Relaxed point defects in Ba6Ge4Si2MgLi7Cu3S24 (P2)

Each is one defect in a periodic cell, named by the atoms that it adds and removes. Nearby atoms may have rearranged, and its site needn't be the most stable one. Unless it was free, the lattice is the bulk crystal's, which may come from another functional.

P in place of one S atom (Ba12Cu6Ge8Li14Mg2PS47Si4, charge -1), relaxed in r2SCAN:
94
Lattice="-6.6096 0 6.5641 6.5893 0 6.59 0 24.5626 0" pbc="T T T"
Ge -0.001 12.236 0.005
Ba 0.015 16.401 0.035
Ge 0.053 20.399 0.054
S 1.173 2.895 1.27
S 1.242 10.918 1.29
P 1.263 19.124 1.418
S -1.981 1.294 2.073
S 2.062 6.912 2.077
S -1.941 17.645 2.133
Cu 0.051 18.552 3.245
Li 0.021 22.24 3.203
Mg -0.015 2.082 3.27
Li -0.006 6.121 3.286
Si 3.294 8.155 3.295
Li -0.008 10.151 3.289
Ba -3.312 12.245 3.288
Ba 3.294 12.243 3.295
Li -0.014 14.365 3.285
Ge 3.313 16.33 3.327
Ba -3.303 20.444 3.29
S 1.947 1.292 4.467
S -2.072 6.911 4.496
S -4.531 9.385 4.514
S 2.07 9.388 4.528
S 1.982 17.618 4.544
S -2.131 15.011 4.645
S -2.099 23.231 4.607
S 4.477 23.272 4.627
S 4.496 14.992 4.677
S -1.181 19.123 5.211
S -1.182 2.903 5.284
S -1.259 10.915 5.289
S -5.295 21.789 5.33
S -5.358 5.365 5.358
S 1.244 5.363 5.371
S -5.268 13.543 5.372
S 1.324 13.53 5.367
S 1.352 21.766 5.392
Cu -3.356 22.457 6.524
Ba -0.018 24.556 6.547
Si -0.01 4.128 6.572
Li -3.31 6.13 6.568
Li 3.29 6.129 6.582
Ba -0.011 8.151 6.576
Ba 6.586 8.152 6.591
Li -3.314 10.223 6.571
Li 3.289 10.227 6.583
Ge -0.016 12.229 6.577
Cu -3.318 14.307 6.581
Cu 3.285 14.3 6.585
Ba -0.009 16.348 6.562
Li -3.313 18.411 6.633
Li 3.338 18.408 6.586
Ge -0.009 20.445 6.573
Cu 3.286 22.478 6.558
Ba 6.577 24.536 6.586
S -1.382 21.771 7.728
S 5.189 21.772 7.727
S -1.262 5.361 7.777
S 5.335 5.356 7.791
S -1.357 13.535 7.78
S 5.247 13.535 7.805
S 1.16 2.892 7.85
S 1.231 10.919 7.866
S 1.168 19.144 7.949
S -4.493 15.016 8.523
S 2.084 14.997 8.506
S -4.504 23.23 8.48
S 2.071 23.253 8.501
S -1.976 1.298 8.637
S -2.092 9.388 8.625
S 4.504 9.389 8.639
S 2.051 6.911 8.653
S -1.904 17.588 8.7
Ge -3.326 24.544 9.824
Mg -0.015 2.065 9.858
Ba -3.316 4.075 9.853
Ba 3.276 4.076 9.869
Li -0.016 6.123 9.864
Si 3.283 8.153 9.87
Li -0.017 10.149 9.866
Li -0.02 14.38 9.875
Ge 3.271 16.335 9.861
Cu -0.007 18.382 9.901
Ba -3.277 20.437 9.876
Li -0.025 22.407 9.86
Ge 3.283 24.524 9.858
S 1.947 1.276 11.064
S -2.083 6.912 11.074
S 1.921 17.636 11.051
S -1.21 19.141 11.792
S -1.192 2.897 11.862
S -1.263 10.922 11.866
Si -0.021 4.126 13.146

P in place of one S atom (Ba12Cu6Ge8Li14Mg2PS47Si4, charge +1), relaxed in r2SCAN:
94
Lattice="-6.6096 0 6.5641 6.5893 0 6.59 0 24.5626 0" pbc="T T T"
Ge -0.016 20.379 0.067
S 1.164 2.869 1.279
S 1.23 10.967 1.273
P 1.212 19.06 1.423
S -1.975 1.214 2.117
S 2.059 6.925 2.069
S -1.856 17.737 2.122
Mg -0.015 2.107 3.292
Li -0.006 6.14 3.282
Li -0.001 10.12 3.275
Ba -3.279 12.224 3.27
Li 0.015 14.326 3.272
Ge -3.249 16.392 3.296
Cu 0.033 18.48 3.315
Ba -3.326 20.462 3.344
Li -0.032 22.413 3.257
Ge 3.278 24.515 3.297
S 1.939 1.243 4.489
S -2.071 6.926 4.496
S -4.523 9.411 4.505
S 2.073 9.41 4.517
S 1.923 17.66 4.505
S 4.463 15.046 4.622
S -2.09 15.073 4.654
S -2.132 23.183 4.666
S 4.465 23.201 4.666
S -1.198 2.873 5.303
S -1.234 10.964 5.275
S -5.25 13.582 5.333
S -1.202 19.091 5.259
S -5.364 5.339 5.353
S 1.237 5.341 5.364
S 1.352 13.589 5.371
S -5.308 21.74 5.412
S 1.329 21.741 5.392
Ba -0.025 0.036 6.582
Ba 6.576 0.022 6.598
Si -0.016 4.12 6.573
Si 6.583 4.117 6.589
Li -3.311 6.132 6.564
Li 3.288 6.126 6.578
Ba -0.001 8.145 6.568
Li -3.306 10.196 6.558
Li 3.296 10.204 6.572
Ge 0.007 12.253 6.569
Cu -3.296 14.333 6.557
Cu 3.31 14.349 6.556
Ba 0.01 16.329 6.619
Li -3.306 18.225 6.588
Li 3.325 18.471 6.584
Ge -0.014 20.434 6.599
Cu -3.361 22.398 6.586
Cu 3.248 22.437 6.59
S 5.337 5.349 7.794
S -1.261 5.351 7.78
S -1.342 13.575 7.776
S 5.248 13.584 7.766
S 5.157 21.735 7.768
S -1.376 21.754 7.759
S 1.153 2.875 7.858
S 1.241 10.966 7.868
S 1.192 19.137 7.95
S -4.504 15.055 8.472
S 2.182 15.101 8.488
S -4.527 23.192 8.513
S 2.053 23.173 8.537
S 2.052 6.925 8.649
S -2.09 9.403 8.614
S 4.512 9.404 8.631
S -1.976 1.236 8.678
S -1.952 17.678 8.683
Ba -3.323 4.09 9.849
Si -3.316 8.164 9.849
Ba -3.319 12.214 9.839
Ge -3.329 16.358 9.834
Mg -0.025 2.109 9.872
Ba 3.282 4.096 9.869
Li -0.016 6.135 9.859
Si 3.287 8.163 9.865
Li -0.01 10.13 9.852
Li -0.005 14.282 9.853
Cu -0.014 18.434 9.873
Ba -3.301 20.463 9.87
Li -0.043 22.432 9.896
Ge 3.263 24.49 9.891
S 1.947 17.686 11.049
S 1.929 1.239 11.064
S -2.086 6.924 11.067
S -1.259 10.962 11.838
S -1.233 19.124 11.78
S -1.209 2.874 11.88
Ba -0.021 8.142 13.141
Ge -0.017 12.257 13.121
Ba -0.022 16.342 13.109

P in place of one S atom (Ba12Cu6Ge8Li14Mg2PS47Si4, atomic moments summing to 0.7 μB), loosely relaxed in r2SCAN:
94
Lattice="-6.6096 0 6.5641 6.5893 0 6.59 0 24.5626 0" pbc="T T T"
Ge -0.024 20.386 0.065
S 1.16 2.885 1.28
S 1.249 10.935 1.277
P 1.217 19.09 1.435
S -1.984 1.257 2.1
S 2.058 6.923 2.07
S -1.888 17.705 2.116
Li -0.024 22.367 3.247
Mg -0.021 2.094 3.287
Ba 3.287 4.087 3.287
Li -0.008 6.133 3.283
Li 0.001 10.134 3.276
Ba -3.285 12.241 3.268
Li 0.018 14.339 3.279
Ge -3.26 16.369 3.3
Cu 0.026 18.481 3.291
Ba -3.337 20.471 3.33
Ge 3.275 24.53 3.291
S 1.94 1.277 4.485
S -2.072 6.922 4.497
S -4.522 9.404 4.505
S 2.075 9.402 4.518
S 1.939 17.646 4.505
S 4.473 15.026 4.639
S -2.132 23.219 4.648
S -2.084 15.047 4.653
S 4.469 23.24 4.655
S -1.2 19.089 5.244
S -1.196 2.892 5.297
S -1.242 10.941 5.276
S -5.249 13.556 5.34
S -5.364 5.351 5.355
S 1.238 5.353 5.368
S 1.349 13.559 5.372
S -5.308 21.737 5.405
S 1.335 21.742 5.387
Ba -0.025 0.009 6.571
Si -0.017 4.127 6.575
Si 6.58 4.123 6.588
Li -3.312 6.131 6.565
Li 3.288 6.128 6.58
Ba -0.004 8.149 6.569
Li -3.303 10.208 6.558
Li 3.297 10.216 6.572
Ge 0.003 12.24 6.568
Cu -3.296 14.321 6.561
Cu 3.313 14.322 6.568
Ba 0.015 16.329 6.614
Li -3.319 18.289 6.608
Li 3.317 18.471 6.579
Ge -0.01 20.436 6.587
Cu -3.366 22.429 6.571
Cu 3.249 22.448 6.584
Ba 6.566 24.555 6.597
S -1.384 21.747 7.743
S -1.264 5.362 7.78
S 5.334 5.359 7.793
S -1.338 13.554 7.78
S 5.263 13.556 7.78
S 5.151 21.743 7.765
S 1.15 2.887 7.86
S 1.242 10.94 7.863
S 1.179 19.134 7.951
S -4.5 15.04 8.48
S 2.169 15.07 8.497
S -4.526 23.218 8.507
S 2.047 23.222 8.536
S -2.088 9.396 8.616
S 4.513 9.396 8.63
S -1.987 1.27 8.665
S 2.05 6.922 8.65
S -1.937 17.644 8.686
Ba -3.313 12.233 9.844
Ge -3.316 16.344 9.846
Mg -0.026 2.086 9.87
Ba 3.277 4.086 9.868
Li -0.018 6.13 9.86
Si -3.313 8.16 9.85
Si 3.287 8.16 9.865
Li -0.009 10.142 9.855
Li -0.004 14.328 9.861
Cu -0.009 18.398 9.888
Ba -3.273 20.47 9.887
Li -0.041 22.425 9.888
Ge 3.26 24.519 9.884
S 1.931 1.272 11.078
S -2.084 6.92 11.071
S 1.948 17.663 11.052
S -1.254 10.944 11.848
S -1.23 19.111 11.79
S -1.207 2.889 11.874
Ba -0.018 8.148 13.141
Ge -0.006 12.242 13.138
Ba -0.019 16.339 13.115
